Relaxed structures from a DFT study of the Si vacancy at the Si core of the basal 30° Shockley partial in SiC (P63mc)

They can include metastable forms and reference structures, such as a clean host or a free molecule. Learned potentials proposed many of the starting structures, and made any amorphous part.

The defect in the perfect supercell (C448Si447, charge -3, net moment 1 μB), relaxed in r2SCAN:
895
Lattice="18.6574 -20.1532 -1.5388 18.6574 20.1532 1.5388 0 0 12.3107" pbc="T T T"
Si 17.787 -17.653 -0.042
C 17.752 -15.72 0.026
Si 15.997 -15.119 0.006
Si 21.322 -15.118 -0.009
C 15.986 -13.219 0.001
C 21.326 -13.22 0.004
Si 14.217 -12.598 -0.001
Si 19.543 -12.607 -0.004
Si 24.873 -12.599 -0.001
C 14.213 -10.698 0
C 19.546 -10.701 0
C 24.877 -10.701 0
Si 10.662 -10.079 0
Si 15.993 -10.083 -0.001
Si 21.322 -10.083 0
Si 26.653 -10.079 0
C 10.661 -8.189 0
C 15.992 -8.189 0
C 21.323 -8.189 0
C 26.654 -8.189 0
Si 7.106 -7.556 -0.001
Si 12.438 -7.559 0
Si 17.769 -7.561 0
Si 23.099 -7.56 0
Si 28.432 -7.556 0
C 7.11 -5.665 -0.001
C 12.439 -5.663 0
C 17.769 -5.663 0
C 23.1 -5.663 0
C 28.43 -5.663 0.001
Si 5.328 -5.035 -0.003
Si 10.66 -5.04 -0.001
Si 15.992 -5.042 0
Si 21.323 -5.041 0
Si 26.657 -5.039 0.001
Si 31.993 -5.029 0.001
C 5.337 -3.152 -0.002
C 10.664 -3.151 -0.001
C 15.993 -3.151 0
C 21.323 -3.151 0
C 26.652 -3.151 0.001
C 31.988 -3.147 0.002
Si 3.544 -2.518 -0.006
Si 8.882 -2.519 -0.002
Si 14.215 -2.521 -0.001
Si 19.547 -2.521 0
Si 24.879 -2.52 0
Si 30.219 -2.515 0.001
C 35.357 -0.698 0.014
C 3.566 -0.629 -0.009
C 8.89 -0.625 -0.002
C 14.217 -0.626 -0.001
C 19.546 -0.626 0
C 24.874 -0.625 0
C 30.202 -0.623 0.002
Si 15.992 -0.002 -0.001
Si 21.323 -0.002 0
Si 26.655 -0.002 0.001
Si 32 -0.007 0.002
C 18.651 -18.259 1.538
Si 20.424 -17.643 1.525
C 15.097 -15.738 1.544
C 20.432 -15.737 1.534
Si 18.647 -15.119 1.536
C 13.325 -13.226 1.54
C 18.66 -13.219 1.543
C 23.99 -13.226 1.539
Si 16.882 -12.602 1.537
Si 22.208 -12.598 1.539
C 11.549 -10.701 1.539
C 16.88 -10.699 1.54
C 22.213 -10.698 1.54
Si 13.327 -10.08 1.539
Si 18.659 -10.083 1.538
Si 23.987 -10.08 1.539
C 7.996 -8.19 1.539
C 13.326 -8.188 1.539
C 18.658 -8.188 1.539
C 23.989 -8.188 1.539
C 29.319 -8.189 1.539
Si 9.772 -7.558 1.539
Si 15.104 -7.561 1.539
Si 20.434 -7.561 1.539
Si 25.766 -7.558 1.539
C 9.774 -5.664 1.538
C 15.104 -5.663 1.539
C 20.434 -5.663 1.539
C 25.765 -5.663 1.539
C 31.096 -5.663 1.539
Si 7.994 -5.037 1.538
Si 13.326 -5.041 1.539
Si 18.658 -5.042 1.539
Si 23.99 -5.04 1.539
Si 29.324 -5.036 1.539
C 7.999 -3.151 1.538
C 13.328 -3.151 1.538
C 18.658 -3.151 1.539
C 23.987 -3.151 1.539
C 29.318 -3.15 1.54
Si 6.215 -2.517 1.535
Si 11.549 -2.52 1.538
Si 16.881 -2.521 1.538
Si 22.212 -2.521 1.539
Si 27.547 -2.519 1.539
Si 32.89 -2.502 1.539
C 6.227 -0.624 1.535
C 11.553 -0.625 1.537
C 16.881 -0.626 1.538
C 22.21 -0.626 1.539
C 27.537 -0.625 1.54
Si 2.655 0.007 1.511
Si 7.993 -0.002 1.536
Si 13.326 -0.002 1.538
Si 18.658 -0.002 1.538
Si 23.989 -0.002 1.539
Si 29.322 -0.003 1.54
Si 34.666 -0.018 1.499
C 2.669 1.893 1.534
C 8 1.888 1.537
C 13.329 1.887 1.538
C 18.658 1.886 1.539
C 23.987 1.887 1.539
C 29.316 1.888 1.541
C 34.645 1.888 1.542
Si 4.43 2.515 1.534
Si 9.77 2.517 1.537
Si 15.104 2.518 1.538
Si 20.435 2.518 1.539
Si 25.767 2.517 1.539
Si 31.105 2.513 1.539
C 4.45 4.415 1.54
C 9.776 4.413 1.538
C 15.105 4.412 1.538
C 20.434 4.412 1.539
C 25.764 4.413 1.539
C 31.094 4.414 1.54
Si 7.993 5.035 1.537
Si 13.326 5.037 1.538
Si 18.658 5.037 1.539
Si 23.99 5.037 1.539
Si 29.324 5.034 1.54
C 7.997 6.926 1.538
C 13.327 6.924 1.538
C 18.658 6.923 1.539
C 23.988 6.924 1.539
C 29.317 6.926 1.54
Si 11.549 7.557 1.538
Si 16.881 7.558 1.539
Si 22.212 7.558 1.539
Si 27.544 7.556 1.539
C 16.88 9.448 1.539
C 22.211 9.449 1.538
C 11.55 9.45 1.539
C 27.541 9.451 1.539
Si 13.327 10.078 1.539
Si 18.657 10.078 1.538
Si 23.988 10.076 1.539
C 13.327 11.962 1.539
C 18.657 11.957 1.538
C 23.989 11.96 1.538
Si 15.106 12.601 1.539
Si 20.432 12.6 1.538
C 15.104 14.486 1.54
C 20.434 14.481 1.538
Si 18.654 15.134 1.536
C 18.652 16.998 1.53
Si 16.874 17.687 1.542
C 32.839 -0.616 1.568
C 0.983 -0.696 1.695
Si 37.296 0.008 3.05
Si 17.771 -17.639 3.071
C 17.766 -15.736 3.082
Si 15.993 -15.124 3.077
Si 21.315 -15.124 3.072
C 15.992 -13.226 3.078
C 21.324 -13.226 3.078
Si 14.218 -12.601 3.078
Si 19.545 -12.599 3.078
Si 24.874 -12.599 3.077
C 14.215 -10.701 3.078
C 19.548 -10.698 3.079
C 24.878 -10.701 3.078
Si 10.662 -10.079 3.078
Si 15.994 -10.082 3.078
Si 21.323 -10.08 3.078
Si 26.653 -10.078 3.077
C 10.661 -8.189 3.078
C 15.992 -8.188 3.078
C 21.323 -8.187 3.078
C 26.654 -8.189 3.078
Si 7.106 -7.556 3.077
Si 12.438 -7.559 3.078
Si 17.769 -7.561 3.077
Si 23.1 -7.559 3.078
Si 28.432 -7.557 3.078
C 7.108 -5.664 3.077
C 12.439 -5.663 3.078
C 17.769 -5.663 3.078
C 23.1 -5.663 3.078
C 28.43 -5.663 3.078
Si 5.326 -5.034 3.075
Si 10.66 -5.039 3.077
Si 15.992 -5.042 3.077
Si 21.324 -5.041 3.078
Si 26.656 -5.039 3.078
Si 31.988 -5.033 3.078
C 5.331 -3.15 3.075
C 10.664 -3.151 3.077
C 15.993 -3.151 3.077
C 21.322 -3.151 3.078
C 26.652 -3.151 3.078
C 31.981 -3.151 3.079
Si 3.542 -2.511 3.066
Si 8.882 -2.519 3.076
Si 14.216 -2.521 3.077
Si 19.546 -2.521 3.077
Si 24.878 -2.52 3.078
Si 30.212 -2.516 3.08
C 3.57 -0.62 3.073
C 8.89 -0.625 3.076
C 14.218 -0.626 3.076
C 19.545 -0.626 3.077
C 24.873 -0.625 3.078
C 30.188 -0.624 3.088
C 35.524 -0.628 3.081
Si 5.33 -0.001 3.074
Si 10.661 -0.002 3.076
Si 15.993 -0.002 3.077
Si 21.323 -0.002 3.077
Si 26.654 -0.002 3.079
Si 31.975 0 3.083
C 5.335 1.89 3.075
C 10.664 1.887 3.076
C 15.993 1.886 3.077
C 21.322 1.886 3.078
C 26.651 1.888 3.079
C 31.977 1.892 3.084
Si 7.103 2.517 3.076
Si 12.437 2.518 3.077
Si 17.769 2.518 3.077
Si 23.101 2.518 3.078
Si 28.434 2.517 3.079
Si 33.77 2.509 3.068
C 7.111 4.414 3.078
C 12.44 4.412 3.077
C 17.77 4.412 3.078
C 23.099 4.412 3.078
C 28.428 4.414 3.079
Si 5.327 5.033 3.075
Si 10.66 5.036 3.077
Si 15.992 5.037 3.077
Si 21.324 5.037 3.078
Si 26.656 5.036 3.078
Si 31.988 5.032 3.079
C 10.662 6.925 3.077
C 15.992 6.923 3.078
C 21.323 6.924 3.078
C 26.652 6.925 3.078
Si 8.883 7.556 3.077
Si 14.215 7.558 3.077
Si 19.546 7.558 3.078
Si 24.877 7.557 3.078
Si 30.21 7.555 3.078
C 14.215 9.449 3.078
C 19.546 9.448 3.078
C 24.876 9.45 3.078
C 8.885 9.451 3.078
Si 10.662 10.077 3.078
Si 15.992 10.078 3.077
Si 21.322 10.078 3.077
Si 26.653 10.076 3.078
C 15.991 11.959 3.078
C 21.323 11.96 3.078
Si 12.441 12.599 3.078
Si 17.77 12.6 3.076
Si 23.098 12.598 3.076
C 17.769 14.481 3.076
C 23.102 14.485 3.076
Si 15.995 15.122 3.081
Si 21.32 15.118 3.072
C 15.992 16.984 3.089
C 21.327 16.989 3.072
Si 19.533 17.637 3.058
C 18.652 -18.261 4.615
Si 20.429 -17.643 4.617
C 15.101 -15.739 4.618
C 20.434 -15.739 4.615
Si 18.653 -15.125 4.618
C 13.326 -13.226 4.617
C 18.659 -13.225 4.617
C 23.99 -13.227 4.616
Si 16.882 -12.603 4.617
Si 22.209 -12.601 4.616
C 11.549 -10.701 4.617
C 16.881 -10.701 4.617
C 22.213 -10.701 4.616
Si 13.328 -10.081 4.617
Si 18.659 -10.081 4.617
Si 23.988 -10.08 4.616
C 7.996 -8.189 4.616
C 13.327 -8.189 4.617
C 18.657 -8.187 4.617
C 23.988 -8.189 4.617
C 29.319 -8.19 4.617
Si 9.772 -7.558 4.616
Si 15.104 -7.56 4.617
Si 20.434 -7.56 4.617
Si 25.766 -7.558 4.617
C 9.774 -5.663 4.616
C 15.104 -5.663 4.616
C 20.434 -5.662 4.617
C 25.764 -5.663 4.617
C 31.094 -5.665 4.617
Si 7.993 -5.037 4.615
Si 13.327 -5.041 4.616
Si 18.658 -5.041 4.617
Si 23.989 -5.04 4.617
Si 29.321 -5.037 4.618
C 7.998 -3.15 4.615
C 13.329 -3.151 4.616
C 18.658 -3.151 4.616
C 23.987 -3.151 4.617
C 29.315 -3.151 4.618
Si 6.213 -2.517 4.614
Si 11.55 -2.52 4.615
Si 16.881 -2.521 4.616
Si 22.212 -2.521 4.617
Si 27.544 -2.519 4.618
Si 32.875 -2.516 4.616
C 0.879 -0.62 4.612
C 6.228 -0.624 4.615
C 11.555 -0.625 4.614
C 16.881 -0.626 4.616
C 22.209 -0.626 4.616
C 27.532 -0.625 4.62
C 32.862 -0.624 4.622
Si 2.656 -0.004 4.604
Si 7.995 -0.002 4.615
Si 13.328 -0.002 4.615
Si 18.658 -0.002 4.616
Si 23.988 -0.002 4.617
Si 29.315 -0.002 4.621
Si 34.651 -0.004 4.612
C 2.663 1.889 4.612
C 8 1.888 4.615
C 13.329 1.887 4.615
C 18.658 1.886 4.616
C 23.986 1.887 4.617
C 29.314 1.889 4.62
C 34.645 1.889 4.618
Si 4.434 2.513 4.612
Si 9.771 2.517 4.615
Si 15.104 2.518 4.616
Si 20.435 2.518 4.617
Si 25.766 2.518 4.617
Si 31.1 2.517 4.618
C 4.443 4.413 4.615
C 9.776 4.413 4.616
C 15.105 4.412 4.616
C 20.434 4.412 4.617
C 25.763 4.413 4.617
C 31.091 4.416 4.62
Si 7.994 5.035 4.616
Si 13.327 5.037 4.616
Si 18.658 5.037 4.616
Si 23.989 5.037 4.617
Si 29.321 5.035 4.618
C 7.998 6.926 4.616
C 13.327 6.924 4.616
C 18.658 6.923 4.616
C 23.987 6.925 4.617
C 29.317 6.927 4.617
Si 11.549 7.557 4.616
Si 16.881 7.558 4.616
Si 22.212 7.558 4.617
Si 27.543 7.556 4.617
C 16.881 9.448 4.616
C 22.211 9.45 4.617
C 11.55 9.45 4.616
C 27.541 9.451 4.617
Si 13.327 10.077 4.616
Si 18.658 10.078 4.616
Si 23.987 10.077 4.617
C 13.326 11.961 4.617
C 18.657 11.959 4.617
C 23.988 11.962 4.617
Si 15.105 12.598 4.617
Si 20.433 12.6 4.616
C 15.101 14.482 4.62
C 20.434 14.486 4.615
Si 18.651 15.119 4.613
C 18.651 16.989 4.615
Si 16.88 17.637 4.608
C 3.555 -0.622 6.149
Si 19.534 17.644 6.145
Si 17.777 -17.647 6.172
C 17.768 -15.74 6.154
Si 15.995 -15.126 6.159
Si 21.315 -15.124 6.16
C 15.992 -13.227 6.156
C 21.324 -13.226 6.154
Si 14.219 -12.601 6.157
Si 19.545 -12.6 6.157
Si 24.874 -12.599 6.155
C 14.215 -10.701 6.156
C 19.548 -10.698 6.155
C 24.878 -10.701 6.155
Si 10.662 -10.079 6.155
Si 15.994 -10.082 6.156
Si 21.323 -10.08 6.155
Si 26.653 -10.079 6.155
C 10.662 -8.189 6.155
C 15.992 -8.189 6.155
C 21.323 -8.187 6.155
C 26.654 -8.189 6.155
Si 7.105 -7.555 6.155
Si 12.438 -7.559 6.155
Si 17.769 -7.561 6.156
Si 23.1 -7.559 6.155
Si 28.431 -7.557 6.156
C 7.108 -5.663 6.154
C 12.439 -5.663 6.155
C 17.769 -5.663 6.155
C 23.1 -5.663 6.155
C 28.429 -5.664 6.156
Si 5.325 -5.033 6.155
Si 10.661 -5.04 6.155
Si 15.992 -5.042 6.155
Si 21.324 -5.041 6.155
Si 26.655 -5.039 6.156
Si 31.986 -5.035 6.156
C 10.664 -3.151 6.154
C 15.993 -3.151 6.155
C 21.322 -3.151 6.155
C 26.65 -3.151 6.156
C 31.98 -3.151 6.157
C 5.33 -3.149 6.153
Si 3.543 -2.512 6.156
Si 8.883 -2.519 6.153
Si 14.216 -2.521 6.155
Si 19.546 -2.521 6.155
Si 24.877 -2.52 6.156
Si 30.21 -2.518 6.157
C 8.895 -0.625 6.151
C 14.218 -0.626 6.154
C 19.545 -0.626 6.155
C 24.87 -0.625 6.156
C 30.2 -0.624 6.158
C 35.53 -0.623 6.156
Si -0.001 -0.001 6.152
Si 5.325 -0.003 6.152
Si 10.663 -0.002 6.153
Si 15.992 -0.002 6.155
Si 21.323 -0.002 6.155
Si 26.65 -0.002 6.157
Si 31.988 -0.002 6.159
C 5.332 1.888 6.153
C 10.666 1.887 6.154
C 15.993 1.886 6.155
C 21.322 1.886 6.155
C 26.649 1.888 6.157
C 31.98 1.889 6.158
Si 7.103 2.516 6.154
Si 12.438 2.518 6.154
Si 17.769 2.518 6.155
Si 23.1 2.518 6.156
Si 28.432 2.518 6.157
Si 33.768 2.512 6.159
C 7.109 4.414 6.154
C 12.441 4.413 6.155
C 17.77 4.412 6.155
C 23.099 4.412 6.156
C 28.427 4.414 6.157
Si 5.325 5.032 6.154
Si 10.661 5.036 6.154
Si 15.992 5.037 6.155
Si 21.324 5.037 6.155
Si 26.655 5.036 6.156
Si 31.987 5.032 6.157
C 10.663 6.925 6.155
C 15.992 6.923 6.155
C 21.323 6.924 6.155
C 26.652 6.926 6.156
Si 8.883 7.556 6.155
Si 14.215 7.558 6.155
Si 19.546 7.558 6.155
Si 24.877 7.557 6.156
Si 30.21 7.554 6.156
C 14.215 9.449 6.155
C 19.546 9.448 6.155
C 8.885 9.451 6.155
C 24.876 9.451 6.155
Si 10.662 10.076 6.155
Si 15.993 10.077 6.155
Si 21.322 10.079 6.155
Si 26.653 10.076 6.155
C 15.992 11.959 6.156
C 21.323 11.962 6.155
Si 12.44 12.598 6.155
Si 17.769 12.599 6.156
Si 23.097 12.6 6.154
C 17.767 14.484 6.156
C 23.099 14.491 6.154
Si 15.992 15.12 6.155
Si 21.316 15.124 6.152
C 15.989 17.001 6.158
C 21.32 17.006 6.151
C 18.657 -18.268 7.699
Si 20.424 -17.647 7.708
C 15.099 -15.74 7.693
C 20.434 -15.737 7.696
Si 18.649 -15.123 7.699
C 13.325 -13.227 7.695
C 18.66 -13.221 7.691
C 23.99 -13.226 7.692
Si 16.883 -12.603 7.697
Si 22.208 -12.598 7.693
C 11.549 -10.701 7.694
C 16.881 -10.7 7.694
C 22.213 -10.698 7.692
Si 13.328 -10.08 7.695
Si 18.659 -10.084 7.695
Si 23.987 -10.08 7.694
C 7.996 -8.189 7.693
C 13.327 -8.188 7.694
C 18.658 -8.189 7.694
C 23.989 -8.188 7.694
C 29.319 -8.19 7.694
Si 9.772 -7.558 7.694
Si 15.104 -7.561 7.694
Si 20.434 -7.561 7.694
Si 25.766 -7.558 7.694
C 9.774 -5.664 7.693
C 15.104 -5.663 7.694
C 20.434 -5.663 7.694
C 25.765 -5.663 7.695
C 31.094 -5.664 7.695
Si 7.994 -5.037 7.693
Si 13.327 -5.041 7.694
Si 18.658 -5.042 7.694
Si 23.989 -5.04 7.695
Si 29.322 -5.037 7.695
C 7.999 -3.151 7.692
C 13.329 -3.151 7.693
C 18.658 -3.151 7.694
C 23.987 -3.151 7.695
C 29.315 -3.151 7.695
Si 6.215 -2.516 7.693
Si 11.55 -2.52 7.693
Si 16.881 -2.521 7.694
Si 22.212 -2.521 7.695
Si 27.544 -2.519 7.695
Si 32.877 -2.516 7.698
C 0.878 -0.616 7.672
C 6.237 -0.624 7.683
C 11.554 -0.625 7.693
C 16.881 -0.626 7.694
C 22.209 -0.626 7.695
C 27.533 -0.625 7.693
C 32.867 -0.624 7.694
Si 2.656 -0.008 7.702
Si 7.999 -0.002 7.688
Si 13.327 -0.002 7.693
Si 18.658 -0.002 7.694
Si 23.987 -0.002 7.695
Si 29.316 -0.002 7.694
Si 34.66 -0.007 7.712
C 2.665 1.889 7.694
C 8.002 1.889 7.691
C 13.329 1.887 7.693
C 18.658 1.886 7.694
C 23.986 1.887 7.695
C 29.314 1.889 7.695
C 34.648 1.887 7.698
Si 4.434 2.512 7.695
Si 9.771 2.518 7.692
Si 15.104 2.518 7.694
Si 20.435 2.518 7.694
Si 25.766 2.518 7.695
Si 31.101 2.517 7.698
C 4.443 4.414 7.693
C 9.776 4.413 7.693
C 15.105 4.412 7.694
C 20.434 4.412 7.694
C 25.763 4.413 7.695
C 31.091 4.415 7.695
Si 7.994 5.035 7.693
Si 13.327 5.037 7.694
Si 18.658 5.037 7.694
Si 23.989 5.037 7.695
Si 29.322 5.035 7.695
C 7.998 6.926 7.693
C 13.327 6.924 7.694
C 18.658 6.923 7.694
C 23.987 6.925 7.694
C 29.317 6.926 7.695
Si 11.549 7.557 7.694
Si 16.881 7.558 7.694
Si 22.211 7.558 7.694
Si 27.543 7.556 7.694
C 16.881 9.448 7.694
C 22.211 9.45 7.694
C 11.55 9.45 7.694
C 27.541 9.452 7.694
Si 13.327 10.077 7.694
Si 18.658 10.078 7.694
Si 23.987 10.078 7.694
C 13.326 11.962 7.695
C 18.658 11.96 7.694
C 23.988 11.964 7.694
Si 15.105 12.599 7.694
Si 20.433 12.602 7.694
C 15.101 14.487 7.695
C 20.434 14.491 7.694
Si 18.654 15.124 7.694
C 18.656 17.003 7.693
Si 16.88 17.639 7.696
C 17.755 -15.726 9.211
Si 16 -15.122 9.23
Si 21.323 -15.119 9.239
C 15.988 -13.221 9.234
C 21.326 -13.219 9.228
Si 14.218 -12.599 9.235
Si 19.543 -12.608 9.238
Si 24.873 -12.599 9.232
C 14.213 -10.699 9.233
C 19.546 -10.701 9.234
C 24.877 -10.701 9.233
Si 10.662 -10.079 9.233
Si 15.994 -10.083 9.234
Si 21.321 -10.083 9.233
Si 26.653 -10.079 9.233
C 10.661 -8.189 9.232
C 15.992 -8.189 9.233
C 21.323 -8.189 9.233
C 26.654 -8.189 9.233
Si 7.106 -7.556 9.232
Si 12.438 -7.559 9.233
Si 17.769 -7.561 9.233
Si 23.1 -7.56 9.233
Si 28.432 -7.557 9.234
C 7.109 -5.664 9.231
C 12.439 -5.663 9.232
C 17.769 -5.663 9.233
C 23.099 -5.663 9.233
C 28.43 -5.663 9.234
Si 5.326 -5.033 9.233
Si 10.66 -5.04 9.232
Si 15.992 -5.042 9.233
Si 21.323 -5.041 9.233
Si 26.656 -5.039 9.234
Si 31.989 -5.032 9.234
C 5.333 -3.15 9.23
C 10.664 -3.151 9.232
C 15.993 -3.151 9.233
C 21.322 -3.151 9.233
C 26.652 -3.151 9.234
C 31.982 -3.15 9.235
Si 3.542 -2.502 9.243
Si 8.883 -2.519 9.231
Si 14.215 -2.521 9.232
Si 19.546 -2.521 9.233
Si 24.878 -2.52 9.234
Si 30.214 -2.516 9.234
C 3.594 -0.616 9.22
C 8.891 -0.625 9.23
C 14.217 -0.626 9.232
C 19.545 -0.626 9.233
C 24.873 -0.625 9.234
C 30.192 -0.624 9.227
C 35.537 -0.63 9.238
Si 5.337 0 9.222
Si 10.661 -0.002 9.231
Si 15.992 -0.002 9.233
Si 21.323 -0.002 9.233
Si 26.654 -0.002 9.234
Si 31.982 -0.002 9.235
C 5.339 1.891 9.23
C 10.665 1.887 9.232
C 15.993 1.886 9.233
C 21.322 1.886 9.233
C 26.651 1.888 9.234
C 31.98 1.891 9.232
Si 7.104 2.518 9.231
Si 12.438 2.518 9.232
Si 17.769 2.518 9.233
Si 23.1 2.518 9.234
Si 28.434 2.517 9.235
Si 33.775 2.507 9.249
C 7.113 4.415 9.23
C 12.44 4.412 9.232
C 17.77 4.412 9.233
C 23.099 4.412 9.233
C 28.428 4.414 9.234
Si 5.327 5.032 9.233
Si 10.66 5.036 9.232
Si 15.992 5.037 9.233
Si 21.324 5.037 9.233
Si 26.656 5.036 9.234
Si 31.989 5.031 9.235
C 10.662 6.925 9.232
C 15.992 6.923 9.233
C 21.323 6.924 9.233
C 26.652 6.925 9.233
Si 8.883 7.556 9.232
Si 14.215 7.558 9.233
Si 19.546 7.558 9.233
Si 24.877 7.557 9.233
Si 30.21 7.554 9.234
C 14.215 9.449 9.233
C 19.546 9.448 9.233
C 8.885 9.451 9.233
C 24.876 9.45 9.232
Si 10.661 10.076 9.233
Si 15.993 10.078 9.233
Si 21.322 10.079 9.233
Si 26.653 10.076 9.233
C 15.992 11.959 9.233
C 21.323 11.962 9.232
Si 12.44 12.598 9.234
Si 17.769 12.6 9.232
Si 23.097 12.601 9.233
C 17.767 14.483 9.231
C 23.099 14.491 9.232
Si 15.993 15.121 9.235
Si 21.316 15.126 9.236
C 15.989 17.001 9.233
C 21.32 17.007 9.235
Si 19.535 17.652 9.246
Si 17.795 -17.666 9.279
Si 0.022 -0.02 9.288
C 0.99 -0.697 10.629
C 18.663 -18.098 10.782
Si 20.387 -17.654 10.766
C 15.105 -15.736 10.774
C 20.466 -15.721 10.77
Si 18.657 -15.175 10.773
C 13.324 -13.226 10.773
C 18.658 -13.24 10.772
C 23.989 -13.226 10.771
Si 16.886 -12.608 10.772
Si 22.207 -12.601 10.771
C 11.548 -10.701 10.772
C 16.881 -10.702 10.772
C 22.212 -10.7 10.772
Si 13.327 -10.079 10.772
Si 18.658 -10.084 10.772
Si 23.987 -10.08 10.772
C 7.996 -8.19 10.771
C 13.326 -8.188 10.772
C 18.658 -8.188 10.772
C 23.989 -8.189 10.772
C 29.319 -8.189 10.772
Si 9.772 -7.558 10.771
Si 15.104 -7.561 10.772
Si 20.434 -7.561 10.772
Si 25.766 -7.558 10.772
C 9.774 -5.664 10.771
C 15.104 -5.663 10.772
C 20.434 -5.663 10.772
C 25.765 -5.663 10.773
C 31.096 -5.663 10.773
Si 7.994 -5.038 10.771
Si 13.327 -5.041 10.771
Si 18.658 -5.042 10.772
Si 23.99 -5.041 10.772
Si 29.324 -5.036 10.773
C 8 -3.151 10.77
C 13.328 -3.151 10.771
C 18.658 -3.151 10.772
C 23.987 -3.151 10.772
C 29.318 -3.15 10.773
Si 6.214 -2.517 10.769
Si 11.549 -2.52 10.771
Si 16.881 -2.521 10.772
Si 22.212 -2.521 10.772
Si 27.547 -2.519 10.773
Si 32.893 -2.502 10.775
C 6.23 -0.624 10.767
C 11.553 -0.625 10.77
C 16.881 -0.626 10.771
C 22.21 -0.626 10.772
C 27.537 -0.625 10.773
C 32.849 -0.616 10.752
Si 2.623 -0.017 10.765
Si 7.994 -0.002 10.769
Si 13.326 -0.002 10.771
Si 18.658 -0.002 10.772
Si 23.989 -0.002 10.772
Si 29.323 -0.003 10.773
Si 34.684 -0.021 10.82
C 2.67 1.888 10.77
C 8.001 1.888 10.77
C 13.329 1.887 10.771
C 18.658 1.886 10.772
C 23.987 1.887 10.772
C 29.317 1.888 10.773
C 34.65 1.885 10.776
Si 4.425 2.51 10.769
Si 9.77 2.518 10.771
Si 15.103 2.518 10.771
Si 20.435 2.518 10.772
Si 25.767 2.517 10.773
Si 31.105 2.513 10.775
C 4.45 4.414 10.768
C 9.776 4.413 10.771
C 15.105 4.412 10.771
C 20.434 4.412 10.772
C 25.764 4.413 10.773
C 31.094 4.414 10.774
Si 7.994 5.035 10.771
Si 13.326 5.037 10.771
Si 18.658 5.037 10.772
Si 23.99 5.037 10.772
Si 29.324 5.034 10.773
C 7.997 6.926 10.771
C 13.327 6.924 10.771
C 18.657 6.923 10.771
C 23.988 6.925 10.772
C 29.317 6.926 10.772
Si 11.549 7.557 10.771
Si 16.881 7.558 10.772
Si 22.212 7.558 10.771
Si 27.544 7.556 10.772
C 16.881 9.448 10.772
C 22.211 9.449 10.771
C 11.55 9.45 10.772
C 27.541 9.451 10.771
Si 13.327 10.077 10.772
Si 18.658 10.079 10.772
Si 23.988 10.077 10.771
C 13.326 11.961 10.772
C 18.658 11.96 10.771
C 23.989 11.962 10.77
Si 15.105 12.598 10.771
Si 20.433 12.602 10.772
C 15.101 14.482 10.77
C 20.434 14.486 10.772
Si 18.652 15.124 10.773
C 18.65 16.986 10.77
Si 16.887 17.638 10.784
Si 5.322 -0.004 12.304
Si 10.66 -0.002 12.309
C 5.334 1.888 12.308
C 10.665 1.887 12.309
C 15.993 1.886 12.31
C 21.322 1.886 12.311
C 26.651 1.887 12.312
C 31.983 1.889 12.313
Si 7.101 2.516 12.308
Si 12.437 2.518 12.31
Si 17.769 2.518 12.31
Si 23.101 2.518 12.311
Si 28.435 2.516 12.312
Si 33.78 2.507 12.312
C 7.111 4.414 12.309
C 12.44 4.412 12.31
C 17.77 4.412 12.31
C 23.099 4.412 12.311
C 28.429 4.413 12.312
Si 5.326 5.032 12.308
Si 10.66 5.036 12.31
Si 15.992 5.037 12.31
Si 21.324 5.037 12.311
Si 26.657 5.036 12.311
Si 31.994 5.031 12.312
C 10.662 6.925 12.31
C 15.992 6.923 12.31
C 21.323 6.924 12.31
C 26.653 6.925 12.311
Si 8.883 7.556 12.31
Si 14.215 7.558 12.31
Si 19.546 7.558 12.31
Si 24.878 7.557 12.31
Si 30.21 7.554 12.311
C 14.215 9.449 12.311
C 19.546 9.448 12.31
C 24.876 9.45 12.31
C 8.885 9.451 12.31
Si 10.661 10.077 12.311
Si 15.993 10.078 12.311
Si 21.322 10.078 12.31
Si 26.653 10.076 12.31
C 15.992 11.96 12.31
C 21.323 11.96 12.31
Si 12.441 12.6 12.311
Si 17.77 12.601 12.311
Si 23.099 12.598 12.31
C 17.769 14.481 12.31
C 23.104 14.482 12.309
Si 15.996 15.124 12.309
Si 21.322 15.122 12.313
C 15.993 16.985 12.304
C 21.333 16.984 12.316
Si 19.549 17.685 12.307
